Relaxed structures from a DFT study of an adlayer of HCOO on Ru(0001)

They can include metastable forms and reference structures, such as a clean host or a free molecule. Learned potentials proposed many of the starting structures, and made any amorphous part.

A slab (CHO2Ru64), relaxed in rev-vdW-DF2 with the first 32 atoms held:
68
Lattice="10.8425 0 0 -5.4212 9.3898 0 0 0 25" pbc="T T F"
Ru 0 1.565 6
Ru 2.711 1.565 6
Ru 5.421 1.565 6
Ru 8.132 1.565 6
Ru -1.355 3.912 6
Ru 1.355 3.912 6
Ru 4.066 3.912 6
Ru 6.777 3.912 6
Ru -2.711 6.26 6
Ru 0 6.26 6
Ru 2.711 6.26 6
Ru 5.421 6.26 6
Ru -4.066 8.607 6
Ru -1.355 8.607 6
Ru 1.355 8.607 6
Ru 4.066 8.607 6
Ru 1.355 0.783 8.138
Ru 4.066 0.783 8.138
Ru 6.777 0.783 8.138
Ru 9.487 0.783 8.138
Ru 0 3.13 8.138
Ru 2.711 3.13 8.138
Ru 5.421 3.13 8.138
Ru 8.132 3.13 8.138
Ru -1.355 5.477 8.138
Ru 1.355 5.477 8.138
Ru 4.066 5.477 8.138
Ru 6.777 5.477 8.138
Ru -2.711 7.825 8.138
Ru 0 7.825 8.138
Ru 2.711 7.825 8.138
Ru 5.421 7.825 8.138
Ru 0.008 1.561 10.266
Ru 2.719 1.558 10.269
Ru 5.428 1.562 10.265
Ru 8.136 1.559 10.268
Ru -1.348 3.907 10.266
Ru 1.364 3.909 10.279
Ru 4.071 3.905 10.27
Ru 6.78 3.906 10.271
Ru -2.703 6.252 10.27
Ru 0.006 6.259 10.269
Ru 2.713 6.258 10.27
Ru 5.43 6.256 10.271
Ru -4.06 8.605 10.268
Ru -1.346 8.604 10.276
Ru 1.363 8.602 10.265
Ru 4.069 8.601 10.271
Ru 1.351 0.76 12.324
Ru 4.082 0.762 12.327
Ru 6.777 0.78 12.335
Ru 9.489 0.78 12.331
Ru -0.039 3.101 12.316
Ru 5.443 3.13 12.328
Ru 8.132 3.125 12.332
Ru -1.37 5.477 12.323
Ru 4.114 5.505 12.315
Ru 6.781 5.472 12.332
Ru -2.707 7.822 12.328
Ru -0.007 7.843 12.327
Ru 2.727 7.839 12.329
Ru 5.423 7.823 12.331
Ru 2.71 3.126 12.366
Ru 1.354 5.471 12.367
O 2.591 3.307 14.463
O 1.475 5.285 14.463
C 2.037 4.298 15.026
H 2.043 4.303 16.13

A slab (CHO2Ru64), relaxed in rev-vdW-DF2 with the first 32 atoms held:
68
Lattice="10.8425 0 0 -5.4212 9.3898 0 0 0 25" pbc="T T F"
Ru 0 1.565 6
Ru 2.711 1.565 6
Ru 5.421 1.565 6
Ru 8.132 1.565 6
Ru -1.355 3.912 6
Ru 1.355 3.912 6
Ru 4.066 3.912 6
Ru 6.777 3.912 6
Ru -2.711 6.26 6
Ru 0 6.26 6
Ru 2.711 6.26 6
Ru 5.421 6.26 6
Ru -4.066 8.607 6
Ru -1.355 8.607 6
Ru 1.355 8.607 6
Ru 4.066 8.607 6
Ru 1.355 0.783 8.138
Ru 4.066 0.783 8.138
Ru 6.777 0.783 8.138
Ru 9.487 0.783 8.138
Ru 0 3.13 8.138
Ru 2.711 3.13 8.138
Ru 5.421 3.13 8.138
Ru 8.132 3.13 8.138
Ru -1.355 5.477 8.138
Ru 1.355 5.477 8.138
Ru 4.066 5.477 8.138
Ru 6.777 5.477 8.138
Ru -2.711 7.825 8.138
Ru 0 7.825 8.138
Ru 2.711 7.825 8.138
Ru 5.421 7.825 8.138
Ru 0.009 1.562 10.276
Ru 2.719 1.56 10.265
Ru 5.424 1.559 10.271
Ru 8.137 1.563 10.269
Ru -1.347 3.905 10.27
Ru 1.362 3.909 10.265
Ru 4.07 3.907 10.268
Ru 6.784 3.908 10.266
Ru -2.702 6.257 10.279
Ru 0.005 6.253 10.27
Ru 2.714 6.254 10.271
Ru 5.428 6.255 10.267
Ru -4.06 8.607 10.269
Ru -1.354 8.605 10.271
Ru 1.364 8.603 10.271
Ru 4.073 8.6 10.271
Ru 1.348 0.801 12.328
Ru 4.082 0.797 12.33
Ru 6.778 0.781 12.332
Ru 9.49 0.78 12.329
Ru 0.016 3.11 12.327
Ru 2.711 3.128 12.336
Ru 5.422 3.128 12.332
Ru 8.127 3.108 12.325
Ru 6.737 5.449 12.316
Ru 1.377 5.477 12.328
Ru 4.066 5.473 12.333
Ru 2.714 7.82 12.332
Ru 5.406 7.825 12.323
Ru 0.048 7.852 12.315
Ru -1.356 5.473 12.367
Ru -2.713 7.819 12.367
O -1.479 5.655 14.462
O -2.599 7.63 14.462
C -2.035 6.645 15.025
H -2.028 6.649 16.13

A slab (C3H3O6Ru64), relaxed in rev-vdW-DF2 with the first 32 atoms held:
76
Lattice="10.8425 0 0 -5.4212 9.3898 0 0 0 25" pbc="T T F"
Ru 0 1.565 6
Ru 2.711 1.565 6
Ru 5.421 1.565 6
Ru 8.132 1.565 6
Ru -1.355 3.912 6
Ru 1.355 3.912 6
Ru 4.066 3.912 6
Ru 6.777 3.912 6
Ru -2.711 6.26 6
Ru 0 6.26 6
Ru 2.711 6.26 6
Ru 5.421 6.26 6
Ru -4.066 8.607 6
Ru -1.355 8.607 6
Ru 1.355 8.607 6
Ru 4.066 8.607 6
Ru 1.355 0.783 8.138
Ru 4.066 0.783 8.138
Ru 6.777 0.783 8.138
Ru 9.487 0.783 8.138
Ru 0 3.13 8.138
Ru 2.711 3.13 8.138
Ru 5.421 3.13 8.138
Ru 8.132 3.13 8.138
Ru -1.355 5.477 8.138
Ru 1.355 5.477 8.138
Ru 4.066 5.477 8.138
Ru 6.777 5.477 8.138
Ru -2.711 7.825 8.138
Ru 0 7.825 8.138
Ru 2.711 7.825 8.138
Ru 5.421 7.825 8.138
Ru 0.008 1.56 10.288
Ru 2.714 1.56 10.269
Ru 5.422 1.562 10.276
Ru 8.142 1.563 10.274
Ru -1.35 3.917 10.273
Ru 1.361 3.914 10.275
Ru 4.082 3.909 10.271
Ru 6.78 3.906 10.269
Ru -2.7 6.259 10.271
Ru 0.01 6.253 10.261
Ru 2.714 6.258 10.272
Ru 5.426 6.262 10.268
Ru -4.058 8.602 10.267
Ru -1.346 8.605 10.273
Ru 1.356 8.604 10.274
Ru 4.071 8.602 10.267
Ru 1.358 0.785 12.349
Ru 6.805 0.812 12.344
Ru 9.468 0.761 12.345
Ru 2.753 3.176 12.304
Ru 5.429 3.16 12.321
Ru 8.125 3.182 12.307
Ru -1.371 5.479 12.316
Ru 1.385 5.478 12.319
Ru 4.073 5.482 12.332
Ru 6.778 5.476 12.329
Ru -2.739 7.783 12.31
Ru 2.727 7.771 12.31
Ru 5.419 7.788 12.319
Ru 4.065 0.775 12.351
Ru 0.017 3.138 12.355
Ru -0.01 7.809 12.365
O 4.125 0.564 14.429
O 9.259 0.703 14.447
O 7.003 0.873 14.446
O 1.293 0.992 14.428
O 0.218 2.993 14.445
O -0.215 7.956 14.454
C 8.13 0.78 15.012
C 0.767 1.991 14.997
C -0.755 8.964 15.002
H 8.129 0.767 16.119
H 0.8 1.998 16.102
H -0.771 8.97 16.107

A slab (C3H3O6Ru64), relaxed in rev-vdW-DF2 with the first 32 atoms held:
76
Lattice="10.8425 0 0 -5.4212 9.3898 0 0 0 25" pbc="T T F"
Ru 0 1.565 6
Ru 2.711 1.565 6
Ru 5.421 1.565 6
Ru 8.132 1.565 6
Ru -1.355 3.912 6
Ru 1.355 3.912 6
Ru 4.066 3.912 6
Ru 6.777 3.912 6
Ru -2.711 6.26 6
Ru 0 6.26 6
Ru 2.711 6.26 6
Ru 5.421 6.26 6
Ru -4.066 8.607 6
Ru -1.355 8.607 6
Ru 1.355 8.607 6
Ru 4.066 8.607 6
Ru 1.355 0.783 8.138
Ru 4.066 0.783 8.138
Ru 6.777 0.783 8.138
Ru 9.487 0.783 8.138
Ru 0 3.13 8.138
Ru 2.711 3.13 8.138
Ru 5.421 3.13 8.138
Ru 8.132 3.13 8.138
Ru -1.355 5.477 8.138
Ru 1.355 5.477 8.138
Ru 4.066 5.477 8.138
Ru 6.777 5.477 8.138
Ru -2.711 7.825 8.138
Ru 0 7.825 8.138
Ru 2.711 7.825 8.138
Ru 5.421 7.825 8.138
Ru 0.01 1.56 10.275
Ru 2.718 1.567 10.271
Ru 5.424 1.558 10.27
Ru 8.134 1.561 10.276
Ru -1.347 3.904 10.266
Ru 1.357 3.908 10.264
Ru 4.076 3.906 10.271
Ru 6.786 3.914 10.265
Ru -2.71 6.259 10.264
Ru 0.011 6.259 10.267
Ru 2.718 6.253 10.275
Ru 5.423 6.255 10.275
Ru -4.059 8.607 10.274
Ru -1.347 8.599 10.265
Ru 1.36 8.609 10.276
Ru 4.071 8.605 10.29
Ru 4.069 0.785 12.311
Ru 2.719 3.126 12.312
Ru 5.421 3.126 12.312
Ru 0.005 3.157 12.319
Ru 8.134 3.181 12.31
Ru 1.315 5.446 12.31
Ru -1.354 5.477 12.329
Ru 6.801 5.461 12.318
Ru -2.664 7.802 12.31
Ru -0.022 7.808 12.319
Ru 5.471 7.833 12.349
Ru 1.379 0.783 12.355
Ru 6.769 0.8 12.356
Ru 9.461 0.818 12.352
Ru 4.06 5.458 12.356
Ru 2.694 7.776 12.351
O 1.346 0.583 14.446
O 6.956 0.865 14.447
O 9.225 0.913 14.442
O 3.902 5.583 14.447
O 2.736 7.53 14.443
O 5.668 7.988 14.441
C 8.09 0.872 15.007
C 3.334 6.564 15.008
C -4.64 8.99 15.006
H 8.092 0.864 16.112
H 3.338 6.568 16.113
H -4.649 8.993 16.111

A slab (C3H3O6Ru64), relaxed in rev-vdW-DF2 with the first 32 atoms held:
76
Lattice="10.8425 0 0 -5.4212 9.3898 0 0 0 25" pbc="T T F"
Ru 0 1.565 6
Ru 2.711 1.565 6
Ru 5.421 1.565 6
Ru 8.132 1.565 6
Ru -1.355 3.912 6
Ru 1.355 3.912 6
Ru 4.066 3.912 6
Ru 6.777 3.912 6
Ru -2.711 6.26 6
Ru 0 6.26 6
Ru 2.711 6.26 6
Ru 5.421 6.26 6
Ru -4.066 8.607 6
Ru -1.355 8.607 6
Ru 1.355 8.607 6
Ru 4.066 8.607 6
Ru 1.355 0.783 8.138
Ru 4.066 0.783 8.138
Ru 6.777 0.783 8.138
Ru 9.487 0.783 8.138
Ru 0 3.13 8.138
Ru 2.711 3.13 8.138
Ru 5.421 3.13 8.138
Ru 8.132 3.13 8.138
Ru -1.355 5.477 8.138
Ru 1.355 5.477 8.138
Ru 4.066 5.477 8.138
Ru 6.777 5.477 8.138
Ru -2.711 7.825 8.138
Ru 0 7.825 8.138
Ru 2.711 7.825 8.138
Ru 5.421 7.825 8.138
Ru 0.011 1.562 10.279
Ru 2.72 1.568 10.272
Ru 5.422 1.556 10.268
Ru 8.131 1.562 10.274
Ru -1.344 3.907 10.263
Ru 1.353 3.904 10.267
Ru 4.073 3.911 10.275
Ru 6.789 3.911 10.268
Ru -2.703 6.258 10.266
Ru 0.01 6.257 10.271
Ru 2.713 6.254 10.274
Ru 5.422 6.255 10.266
Ru -4.062 8.604 10.275
Ru -1.349 8.604 10.267
Ru 1.365 8.606 10.277
Ru 4.074 8.606 10.289
Ru 4.068 0.783 12.315
Ru 9.457 0.821 12.348
Ru -0.009 3.144 12.317
Ru 2.735 3.131 12.313
Ru 5.411 3.142 12.316
Ru 8.139 3.182 12.309
Ru 4.097 5.434 12.312
Ru -1.368 5.48 12.324
Ru 6.785 5.457 12.319
Ru -2.668 7.802 12.309
Ru -0.044 7.832 12.311
Ru 2.706 7.782 12.349
Ru 1.376 0.775 12.357
Ru 6.764 0.797 12.358
Ru 1.356 5.46 12.364
Ru 5.452 7.816 12.354
O 1.322 0.556 14.445
O 9.225 0.924 14.435
O 2.635 7.561 14.442
O 5.629 7.965 14.441
O 6.956 0.884 14.453
O 1.468 5.617 14.47
C 8.093 0.892 15.007
C 2.054 6.594 15.019
C -4.677 8.966 15.003
H 8.103 0.891 16.112
H 2.065 6.604 16.125
H -4.695 8.975 16.108

A slab (C3H3O6Ru64), relaxed in rev-vdW-DF2 with the first 32 atoms held:
76
Lattice="10.8425 0 0 -5.4212 9.3898 0 0 0 25" pbc="T T F"
Ru 0 1.565 6
Ru 2.711 1.565 6
Ru 5.421 1.565 6
Ru 8.132 1.565 6
Ru -1.355 3.912 6
Ru 1.355 3.912 6
Ru 4.066 3.912 6
Ru 6.777 3.912 6
Ru -2.711 6.26 6
Ru 0 6.26 6
Ru 2.711 6.26 6
Ru 5.421 6.26 6
Ru -4.066 8.607 6
Ru -1.355 8.607 6
Ru 1.355 8.607 6
Ru 4.066 8.607 6
Ru 1.355 0.783 8.138
Ru 4.066 0.783 8.138
Ru 6.777 0.783 8.138
Ru 9.487 0.783 8.138
Ru 0 3.13 8.138
Ru 2.711 3.13 8.138
Ru 5.421 3.13 8.138
Ru 8.132 3.13 8.138
Ru -1.355 5.477 8.138
Ru 1.355 5.477 8.138
Ru 4.066 5.477 8.138
Ru 6.777 5.477 8.138
Ru -2.711 7.825 8.138
Ru 0 7.825 8.138
Ru 2.711 7.825 8.138
Ru 5.421 7.825 8.138
Ru 0.008 1.561 10.275
Ru 2.713 1.564 10.276
Ru 5.425 1.563 10.267
Ru 8.136 1.56 10.267
Ru -1.349 3.913 10.286
Ru 1.358 3.909 10.276
Ru 4.076 3.91 10.276
Ru 6.788 3.902 10.27
Ru -2.699 6.26 10.275
Ru 0.011 6.26 10.272
Ru 2.715 6.254 10.269
Ru 5.421 6.263 10.273
Ru -4.055 8.601 10.269
Ru -1.35 8.605 10.262
Ru 1.357 8.608 10.276
Ru 4.073 8.609 10.263
Ru 4.079 0.729 12.312
Ru 6.77 0.745 12.324
Ru 9.451 0.744 12.309
Ru 0.016 3.1 12.349
Ru 5.422 3.137 12.348
Ru 2.752 3.159 12.35
Ru 1.375 5.511 12.316
Ru 4.067 5.527 12.311
Ru 6.748 5.519 12.299
Ru -2.708 7.825 12.318
Ru 0.015 7.845 12.328
Ru 2.712 7.825 12.331
Ru 5.416 7.81 12.319
Ru 1.355 0.762 12.359
Ru 8.14 3.133 12.351
Ru -1.357 5.488 12.359
O 0.122 2.889 14.433
O 8.165 3.362 14.431
O -1.548 5.334 14.447
O 1.194 0.89 14.455
O 2.987 3.206 14.451
O 5.253 3.16 14.45
C 0.669 1.902 15.007
C 4.123 3.176 15.015
C -2.119 4.347 14.999
H 0.672 1.918 16.112
H 4.122 3.168 16.122
H -2.146 4.353 16.105

A slab (C4H4O8Ru64), relaxed in rev-vdW-DF2 with the first 32 atoms held:
80
Lattice="10.8425 0 0 -5.4212 9.3898 0 0 0 25" pbc="T T F"
Ru 0 1.565 6
Ru 2.711 1.565 6
Ru 5.421 1.565 6
Ru 8.132 1.565 6
Ru -1.355 3.912 6
Ru 1.355 3.912 6
Ru 4.066 3.912 6
Ru 6.777 3.912 6
Ru -2.711 6.26 6
Ru 0 6.26 6
Ru 2.711 6.26 6
Ru 5.421 6.26 6
Ru -4.066 8.607 6
Ru -1.355 8.607 6
Ru 1.355 8.607 6
Ru 4.066 8.607 6
Ru 1.355 0.783 8.138
Ru 4.066 0.783 8.138
Ru 6.777 0.783 8.138
Ru 9.487 0.783 8.138
Ru 0 3.13 8.138
Ru 2.711 3.13 8.138
Ru 5.421 3.13 8.138
Ru 8.132 3.13 8.138
Ru -1.355 5.477 8.138
Ru 1.355 5.477 8.138
Ru 4.066 5.477 8.138
Ru 6.777 5.477 8.138
Ru -2.711 7.825 8.138
Ru 0 7.825 8.138
Ru 2.711 7.825 8.138
Ru 5.421 7.825 8.138
Ru 0.007 1.558 10.284
Ru 2.716 1.562 10.272
Ru 5.423 1.561 10.273
Ru 8.14 1.562 10.271
Ru -1.351 3.917 10.27
Ru 1.355 3.909 10.271
Ru 4.082 3.91 10.27
Ru 6.784 3.903 10.267
Ru -2.697 6.257 10.271
Ru 0.009 6.253 10.27
Ru 2.715 6.255 10.273
Ru 5.423 6.261 10.265
Ru -4.06 8.596 10.271
Ru -1.351 8.608 10.272
Ru 1.359 8.604 10.286
Ru 4.071 8.607 10.27
Ru 1.357 0.782 12.342
Ru 4.064 0.783 12.346
Ru 6.801 0.818 12.341
Ru 9.468 0.778 12.34
Ru 0.009 3.123 12.345
Ru 2.76 3.156 12.294
Ru 5.43 3.157 12.317
Ru 8.126 3.18 12.305
Ru -1.386 5.478 12.315
Ru 1.378 5.469 12.343
Ru 4.113 5.453 12.307
Ru 6.779 5.476 12.329
Ru -2.742 7.78 12.307
Ru -0.044 7.828 12.347
Ru 2.727 7.779 12.344
Ru 5.44 7.793 12.31
O 4.12 0.599 14.429
O 9.259 0.791 14.428
O 6.998 0.899 14.436
O 1.293 0.988 14.424
O 0.211 2.984 14.423
O 1.53 5.582 14.431
O 2.687 7.532 14.437
O -0.254 7.976 14.438
C 8.131 0.823 14.996
C 0.761 1.99 14.983
C 2.089 6.564 14.996
C -0.77 8.993 14.995
H 8.135 0.801 16.102
H 0.79 2.006 16.089
H 2.075 6.568 16.102
H -0.768 8.998 16.101

A slab (C4H4O8Ru64), relaxed in rev-vdW-DF2 with the first 32 atoms held:
80
Lattice="10.8425 0 0 -5.4212 9.3898 0 0 0 25" pbc="T T F"
Ru 0 1.565 6
Ru 2.711 1.565 6
Ru 5.421 1.565 6
Ru 8.132 1.565 6
Ru -1.355 3.912 6
Ru 1.355 3.912 6
Ru 4.066 3.912 6
Ru 6.777 3.912 6
Ru -2.711 6.26 6
Ru 0 6.26 6
Ru 2.711 6.26 6
Ru 5.421 6.26 6
Ru -4.066 8.607 6
Ru -1.355 8.607 6
Ru 1.355 8.607 6
Ru 4.066 8.607 6
Ru 1.355 0.783 8.138
Ru 4.066 0.783 8.138
Ru 6.777 0.783 8.138
Ru 9.487 0.783 8.138
Ru 0 3.13 8.138
Ru 2.711 3.13 8.138
Ru 5.421 3.13 8.138
Ru 8.132 3.13 8.138
Ru -1.355 5.477 8.138
Ru 1.355 5.477 8.138
Ru 4.066 5.477 8.138
Ru 6.777 5.477 8.138
Ru -2.711 7.825 8.138
Ru 0 7.825 8.138
Ru 2.711 7.825 8.138
Ru 5.421 7.825 8.138
Ru 0.009 1.562 10.274
Ru 2.717 1.573 10.271
Ru 5.425 1.559 10.271
Ru 8.136 1.564 10.271
Ru -1.346 3.912 10.269
Ru 1.357 3.904 10.269
Ru 4.072 3.909 10.272
Ru 6.784 3.909 10.271
Ru -2.701 6.257 10.259
Ru 0.01 6.253 10.274
Ru 2.714 6.257 10.272
Ru 5.419 6.254 10.263
Ru -4.063 8.603 10.276
Ru -1.352 8.607 10.275
Ru 1.36 8.604 10.288
Ru 4.074 8.605 10.284
Ru 1.359 0.781 12.343
Ru 4.065 0.788 12.341
Ru 6.801 0.821 12.34
Ru 9.467 0.821 12.339
Ru -0.004 3.142 12.31
Ru 2.726 3.147 12.311
Ru 5.423 3.156 12.312
Ru 8.139 3.183 12.306
Ru 4.095 5.434 12.308
Ru -1.375 5.46 12.316
Ru 6.785 5.458 12.316
Ru -2.714 7.774 12.291
Ru -0.041 7.829 12.346
Ru 2.716 7.784 12.345
Ru 5.447 7.813 12.349
Ru 1.366 5.457 12.357
O 1.284 0.568 14.424
O 4.128 0.609 14.425
O 7 0.924 14.436
O 9.263 0.929 14.432
O 1.524 5.592 14.45
O 2.668 7.552 14.431
O -0.248 7.985 14.439
O 5.628 7.958 14.438
C 8.133 0.909 14.999
C 2.085 6.582 15.002
C -4.697 8.974 14.99
C -0.755 9.008 14.993
H 8.135 0.902 16.105
H 2.083 6.593 16.108
H -4.718 8.993 16.096
H -0.742 9.022 16.099

A slab (C4H4O8Ru64), relaxed in rev-vdW-DF2 with the first 32 atoms held:
80
Lattice="10.8425 0 0 -5.4212 9.3898 0 0 0 25" pbc="T T F"
Ru 0 1.565 6
Ru 2.711 1.565 6
Ru 5.421 1.565 6
Ru 8.132 1.565 6
Ru -1.355 3.912 6
Ru 1.355 3.912 6
Ru 4.066 3.912 6
Ru 6.777 3.912 6
Ru -2.711 6.26 6
Ru 0 6.26 6
Ru 2.711 6.26 6
Ru 5.421 6.26 6
Ru -4.066 8.607 6
Ru -1.355 8.607 6
Ru 1.355 8.607 6
Ru 4.066 8.607 6
Ru 1.355 0.783 8.138
Ru 4.066 0.783 8.138
Ru 6.777 0.783 8.138
Ru 9.487 0.783 8.138
Ru 0 3.13 8.138
Ru 2.711 3.13 8.138
Ru 5.421 3.13 8.138
Ru 8.132 3.13 8.138
Ru -1.355 5.477 8.138
Ru 1.355 5.477 8.138
Ru 4.066 5.477 8.138
Ru 6.777 5.477 8.138
Ru -2.711 7.825 8.138
Ru 0 7.825 8.138
Ru 2.711 7.825 8.138
Ru 5.421 7.825 8.138
Ru 0.009 1.557 10.286
Ru 2.719 1.557 10.274
Ru 5.424 1.558 10.265
Ru 8.133 1.562 10.288
Ru -1.348 3.913 10.284
Ru 1.352 3.906 10.266
Ru 4.08 3.907 10.274
Ru 6.786 3.905 10.26
Ru -2.699 6.26 10.266
Ru 0.009 6.26 10.273
Ru 2.717 6.251 10.27
Ru 5.427 6.261 10.273
Ru -4.059 8.6 10.273
Ru -1.348 8.604 10.257
Ru 1.36 8.605 10.279
Ru 4.071 8.61 10.272
Ru 4.069 0.779 12.317
Ru 9.46 0.769 12.347
Ru 0.029 3.103 12.344
Ru 2.767 3.138 12.296
Ru 5.399 3.14 12.313
Ru 8.128 3.174 12.346
Ru -1.363 5.504 12.349
Ru 1.379 5.471 12.338
Ru 4.11 5.45 12.304
Ru 6.738 5.506 12.302
Ru -2.707 7.822 12.315
Ru 2.719 7.772 12.342
Ru 5.441 7.798 12.31
Ru -0.041 7.852 12.31
Ru 1.379 0.773 12.352
Ru 6.76 0.777 12.357
O 9.223 0.746 14.422
O 6.953 0.786 14.439
O 1.331 0.965 14.446
O 0.23 2.948 14.422
O 8.15 3.459 14.438
O -1.505 5.392 14.437
O 1.503 5.571 14.433
O 2.668 7.514 14.443
C 8.091 0.764 14.991
C 0.772 1.957 14.996
C -2.091 4.423 14.999
C 2.078 6.541 15.002
H 8.099 0.761 16.096
H 0.775 1.971 16.101
H -2.099 4.429 16.105
H 2.076 6.537 16.108

A slab (C4H4O8Ru64), relaxed in rev-vdW-DF2 with the first 32 atoms held:
80
Lattice="10.8425 0 0 -5.4212 9.3898 0 0 0 25" pbc="T T F"
Ru 0 1.565 6
Ru 2.711 1.565 6
Ru 5.421 1.565 6
Ru 8.132 1.565 6
Ru -1.355 3.912 6
Ru 1.355 3.912 6
Ru 4.066 3.912 6
Ru 6.777 3.912 6
Ru -2.711 6.26 6
Ru 0 6.26 6
Ru 2.711 6.26 6
Ru 5.421 6.26 6
Ru -4.066 8.607 6
Ru -1.355 8.607 6
Ru 1.355 8.607 6
Ru 4.066 8.607 6
Ru 1.355 0.783 8.138
Ru 4.066 0.783 8.138
Ru 6.777 0.783 8.138
Ru 9.487 0.783 8.138
Ru 0 3.13 8.138
Ru 2.711 3.13 8.138
Ru 5.421 3.13 8.138
Ru 8.132 3.13 8.138
Ru -1.355 5.477 8.138
Ru 1.355 5.477 8.138
Ru 4.066 5.477 8.138
Ru 6.777 5.477 8.138
Ru -2.711 7.825 8.138
Ru 0 7.825 8.138
Ru 2.711 7.825 8.138
Ru 5.421 7.825 8.138
Ru 0.009 1.559 10.275
Ru 2.714 1.565 10.286
Ru 5.422 1.565 10.271
Ru 8.135 1.561 10.271
Ru -1.35 3.911 10.287
Ru 1.359 3.911 10.277
Ru 4.077 3.91 10.274
Ru 6.787 3.902 10.265
Ru -2.701 6.26 10.274
Ru 0.012 6.258 10.278
Ru 2.713 6.255 10.264
Ru 5.42 6.262 10.271
Ru -4.055 8.603 10.268
Ru -1.348 8.602 10.27
Ru 1.358 8.607 10.272
Ru 4.07 8.607 10.264
Ru 4.072 0.74 12.348
Ru 9.452 0.743 12.305
Ru 1.339 0.766 12.349
Ru 6.813 0.777 12.306
Ru 0.016 3.102 12.343
Ru 5.426 3.15 12.345
Ru 8.137 3.133 12.349
Ru 2.749 3.171 12.345
Ru -1.363 5.474 12.345
Ru 1.388 5.497 12.312
Ru 4.064 5.53 12.307
Ru 6.748 5.518 12.294
Ru -2.752 7.8 12.306
Ru 2.728 7.831 12.321
Ru 5.414 7.809 12.318
Ru 0.015 7.828 12.354
O 4.16 0.528 14.444
O 1.183 0.892 14.44
O 0.132 2.9 14.427
O 2.983 3.266 14.436
O 5.251 3.255 14.435
O 8.169 3.362 14.431
O -1.56 5.342 14.431
O -0.078 7.983 14.452
C 0.68 1.91 14.996
C 4.118 3.248 14.998
C -2.125 4.355 14.991
C -0.669 8.951 15.011
H 0.701 1.929 16.101
H 4.118 3.249 16.104
H -2.152 4.373 16.096
H -0.67 8.955 16.117

A slab (C5H5O10Ru64), relaxed in rev-vdW-DF2 with the first 32 atoms held:
84
Lattice="10.8425 0 0 -5.4212 9.3898 0 0 0 25" pbc="T T F"
Ru 0 1.565 6
Ru 2.711 1.565 6
Ru 5.421 1.565 6
Ru 8.132 1.565 6
Ru -1.355 3.912 6
Ru 1.355 3.912 6
Ru 4.066 3.912 6
Ru 6.777 3.912 6
Ru -2.711 6.26 6
Ru 0 6.26 6
Ru 2.711 6.26 6
Ru 5.421 6.26 6
Ru -4.066 8.607 6
Ru -1.355 8.607 6
Ru 1.355 8.607 6
Ru 4.066 8.607 6
Ru 1.355 0.783 8.138
Ru 4.066 0.783 8.138
Ru 6.777 0.783 8.138
Ru 9.487 0.783 8.138
Ru 0 3.13 8.138
Ru 2.711 3.13 8.138
Ru 5.421 3.13 8.138
Ru 8.132 3.13 8.138
Ru -1.355 5.477 8.138
Ru 1.355 5.477 8.138
Ru 4.066 5.477 8.138
Ru 6.777 5.477 8.138
Ru -2.711 7.825 8.138
Ru 0 7.825 8.138
Ru 2.711 7.825 8.138
Ru 5.421 7.825 8.138
Ru 0.008 1.556 10.283
Ru 2.716 1.563 10.27
Ru 5.425 1.561 10.27
Ru 8.137 1.566 10.286
Ru -1.35 3.916 10.285
Ru 1.356 3.908 10.268
Ru 4.08 3.907 10.271
Ru 6.782 3.903 10.261
Ru -2.697 6.26 10.263
Ru 0.009 6.257 10.278
Ru 2.716 6.254 10.27
Ru 5.424 6.262 10.271
Ru -4.06 8.6 10.272
Ru -1.351 8.609 10.267
Ru 1.359 8.606 10.285
Ru 4.071 8.608 10.267
Ru 1.361 0.777 12.338
Ru 4.063 0.786 12.345
Ru 6.796 0.802 12.34
Ru 9.469 0.767 12.337
Ru 0.032 3.108 12.336
Ru 2.76 3.155 12.293
Ru 5.41 3.157 12.31
Ru 8.128 3.175 12.342
Ru -1.368 5.488 12.337
Ru 1.386 5.47 12.336
Ru 4.107 5.451 12.302
Ru 6.734 5.504 12.299
Ru -2.751 7.798 12.301
Ru -0.037 7.845 12.341
Ru 2.726 7.777 12.338
Ru 5.437 7.798 12.305
O 4.125 0.609 14.431
O 9.265 0.747 14.418
O 7.002 0.831 14.419
O 1.297 0.951 14.424
O 0.245 2.96 14.414
O 8.157 3.448 14.436
O -1.52 5.392 14.421
O 1.531 5.569 14.421
O 2.694 7.515 14.432
O -0.233 7.996 14.422
C 8.134 0.783 14.982
C 0.775 1.958 14.981
C -2.096 4.423 14.991
C 2.084 6.552 14.988
C -0.749 9.006 14.988
H 8.134 0.775 16.087
H 0.793 1.974 16.087
H -2.104 4.437 16.097
H 2.056 6.563 16.094
H -0.733 9.008 16.093
